Relaxed point defects in FeMnWAl (F-43m)

Each is one defect in a periodic cell, named by the atoms that it adds and removes. Nearby atoms may have rearranged, and its site needn't be the most stable one. Unless it was free, the lattice is the bulk crystal's, which may come from another functional.

One Fe vacancy (Al16Fe15Mn16W16), relaxed in r2SCAN:
63
Lattice="5.817 5.817 -5.817 -5.817 5.817 -5.817 -5.817 5.817 5.817" pbc="T T T"
W -2.903 8.73 -8.725
Al 0.002 8.731 -8.728
Al -2.903 11.636 -8.728
Fe -1.452 7.279 -7.273
Mn 1.454 7.271 -7.271
Fe -4.354 10.181 -7.273
Mn -1.44 10.194 -7.286
Al -0.005 5.819 -5.815
Al -5.779 5.855 -5.779
W -2.953 5.861 -5.773
W -5.773 8.681 -5.773
Al -2.947 8.687 -5.779
W 0 8.73 -5.822
Al -5.815 11.629 -5.815
W -2.903 11.634 -5.822
Fe -1.452 4.361 -4.354
Mn 1.454 4.363 -4.363
Mn -1.436 7.271 -4.363
Fe 1.454 7.271 -4.363
Mn 4.345 7.271 -4.363
Fe -7.273 10.181 -4.354
Mn -4.363 10.198 -4.363
Fe -1.452 10.181 -4.371
Fe -4.363 13.088 -4.363
Mn -4.363 15.979 -4.363
W -5.773 5.861 -2.953
W -2.953 8.681 -2.953
W -2.903 2.909 -2.903
Al 0.002 2.906 -2.903
W 0 5.812 -2.903
Al -2.947 5.855 -2.947
W -8.725 8.73 -2.903
Al -5.779 8.687 -2.947
Al -0.005 8.723 -2.911
Al -8.728 11.636 -2.903
W -5.822 11.634 -2.903
Al -2.911 11.629 -2.911
W -0.005 11.629 -2.908
Fe -4.354 4.361 -1.452
Fe -7.273 7.279 -1.452
Fe -1.452 7.263 -1.452
Mn 1.454 7.271 -1.454
Fe -4.371 10.181 -1.452
Mn -1.469 10.165 -1.469
Fe 1.446 10.178 -1.456
Fe -1.456 13.08 -1.456
Mn -1.44 4.348 -1.44
Mn -4.363 7.271 -1.436
Mn -7.286 10.194 -1.44
Al -2.903 2.906 0.002
Al -5.815 5.819 -0.005
W -2.903 5.812 0
Al -8.728 8.731 0.002
W -5.822 8.73 0
Al -2.911 8.723 -0.005
W -0.005 8.726 -0.005
W -2.908 11.629 -0.005
Fe -1.456 10.178 1.446
Mn -4.363 4.363 1.454
Mn -7.271 7.271 1.454
Fe -4.363 7.271 1.454
Mn -1.454 7.271 1.454
Mn -4.363 7.271 4.345
